Relaxed structures from a DFT study of these cases:
- cleavage on the (210) plane of MgO (Fm-3m)
- the (210) surface of MgO (Fm-3m); cut between atomic planes 0.94 Å apart, with Mg and O outermost on both sides

They can include metastable forms, forms that only their symmetry keeps from distorting, and reference structures, such as a clean host or a free molecule. Many lattices were held, and may come from another functional. Learned potentials proposed many of the starting structures, and made any amorphous part.

A slab (17 Mg and 17 O atoms), relaxed in r2SCAN with the first 10 atoms held:
34
Lattice="4.1952 0 0 2.0976 4.6904 0 0 0 27.5" pbc="T T F"
Mg 2.097 0.937 11.878
O 4.195 0.937 11.878
O 2.097 2.814 12.816
Mg 4.195 2.814 12.816
Mg 2.097 4.69 13.755
O 4.195 4.69 13.755
Mg 2.097 1.876 14.693
O 4.195 1.876 14.693
O 2.097 3.752 15.631
Mg 4.195 3.752 15.631
O 2.111 3.913 6.233
Mg 4.208 3.952 6.322
Mg 4.206 0.908 7.278
O 2.109 0.953 7.262
Mg 2.108 2.814 8.003
O 4.207 2.81 8.032
Mg 2.105 0.012 9.093
O 2.106 4.683 9.093
O 2.104 1.885 10.001
Mg 4.201 1.88 10.003
Mg 2.101 3.743 10.933
O 4.199 3.746 10.933
O 2.093 0.944 16.576
Mg 4.191 0.947 16.576
Mg 2.091 2.809 17.506
O 4.188 2.804 17.508
O 4.186 0.006 18.416
Mg 4.186 4.677 18.416
O 2.085 1.879 19.477
Mg 4.183 1.875 19.506
O 4.183 3.736 20.247
Mg 2.085 3.781 20.231
Mg 2.084 0.737 21.187
O 4.181 0.776 21.277

A slab (34 Mg and 34 O atoms), relaxed in r2SCAN with the first 20 atoms held:
68
Lattice="4.1952 0 0 0 9.3808 0 0 0 27.5" pbc="T T F"
O 0 0.938 11.878
Mg 2.098 0.938 11.878
Mg 0 5.628 11.878
O 2.098 5.628 11.878
Mg 0 2.814 12.817
O 2.098 2.814 12.817
O 0 7.505 12.817
Mg 2.098 7.505 12.817
Mg 0 0 13.755
O 2.098 0 13.755
O 0 4.69 13.755
Mg 2.098 4.69 13.755
O 0 1.876 14.693
Mg 2.098 1.876 14.693
Mg 0 6.567 14.693
O 2.098 6.567 14.693
Mg 0 3.752 15.631
O 2.098 3.752 15.631
O 0 8.443 15.631
Mg 2.098 8.443 15.631
O 2.098 3.913 6.234
O 0 8.603 6.234
Mg 0 3.952 6.322
Mg 2.098 8.642 6.322
Mg 0 0.908 7.279
O 2.098 0.953 7.263
O 0 5.644 7.263
Mg 2.098 5.598 7.279
O 0 2.81 8.033
Mg 2.098 2.814 8.005
Mg 0 7.504 8.005
O 2.098 7.501 8.033
Mg 2.098 0.012 9.094
Mg 0 4.703 9.094
O 2.098 4.683 9.094
O 0 9.374 9.094
Mg 0 1.881 10.003
O 2.098 1.886 10
O 0 6.576 10
Mg 2.098 6.571 10.003
O 0 3.747 10.934
Mg 2.098 3.743 10.933
Mg 0 8.433 10.933
O 2.098 8.437 10.934
Mg 0 0.947 16.576
O 2.098 0.944 16.576
O 0 5.634 16.576
Mg 2.098 5.638 16.576
O 0 2.805 17.509
Mg 2.098 2.81 17.506
Mg 0 7.5 17.506
O 2.098 7.495 17.509
O 0 0.007 18.415
Mg 0 4.678 18.415
O 2.098 4.698 18.415
Mg 2.098 9.368 18.415
Mg 0 1.877 19.504
O 2.098 1.88 19.476
O 0 6.57 19.476
Mg 2.098 6.567 19.504
O 0 3.737 20.247
Mg 2.098 3.783 20.23
O 2.098 8.428 20.247
Mg 0 8.473 20.23
Mg 2.098 0.739 21.187
Mg 0 5.429 21.187
O 0 0.777 21.275
O 2.098 5.468 21.275

A slab (34 Mg and 34 O atoms), relaxed in r2SCAN with the first 20 atoms held:
68
Lattice="4.1952 0 0 0 9.3808 0 0 0 27.5" pbc="T T F"
O 0 0.938 11.878
Mg 2.098 0.938 11.878
Mg 0 5.628 11.878
O 2.098 5.628 11.878
Mg 0 2.814 12.816
O 2.098 2.814 12.816
O 0 7.504 12.816
Mg 2.098 7.504 12.816
Mg 0 0 13.754
O 2.098 0 13.754
O 0 4.69 13.754
Mg 2.098 4.69 13.754
O 0 1.876 14.693
Mg 2.098 1.876 14.693
Mg 0 6.566 14.693
O 2.098 6.566 14.693
Mg 0 3.752 15.631
O 2.098 3.752 15.631
O 0 8.442 15.631
Mg 2.098 8.442 15.631
O 2.075 6.755 5.357
Mg 4.173 6.782 5.452
Mg 2.077 8.557 6.306
O 4.174 8.588 6.28
O 2.079 0.983 7.21
Mg 2.078 5.818 7.157
O 4.175 5.764 7.16
Mg 4.177 0.967 7.253
O 4.179 2.77 8.144
Mg 2.081 2.739 8.182
O 2.08 7.574 8.174
Mg 4.178 7.567 8.174
O 2.083 4.677 8.922
Mg 4.18 4.671 8.906
Mg 2.083 0.017 9.105
O 4.182 0.015 9.112
O 2.088 1.884 10.035
Mg 4.185 1.89 10.026
Mg 2.087 6.566 10
O 4.186 6.559 9.998
Mg 2.091 3.764 10.931
O 4.189 3.767 10.923
O 2.092 8.442 10.958
Mg 4.189 8.44 10.957
Mg 0.007 0.94 16.552
O 2.104 0.939 16.551
O 0.006 5.614 16.586
Mg 2.104 5.617 16.578
O 0.01 2.822 17.511
Mg 2.108 2.814 17.509
Mg 0.01 7.49 17.483
O 2.108 7.497 17.474
O 0.014 9.365 18.397
Mg 2.112 9.363 18.404
Mg 0.015 4.71 18.603
O 2.112 4.703 18.587
Mg 0.018 1.814 19.335
O 2.115 1.807 19.335
Mg 2.114 6.641 19.327
O 0.016 6.611 19.365
O 0.02 3.616 20.349
Mg 0.018 8.413 20.256
O 2.116 8.397 20.299
Mg 2.118 3.562 20.352
O 0.021 0.792 21.229
Mg 2.118 0.823 21.203
Mg 0.022 2.598 22.057
O 2.12 2.626 22.152
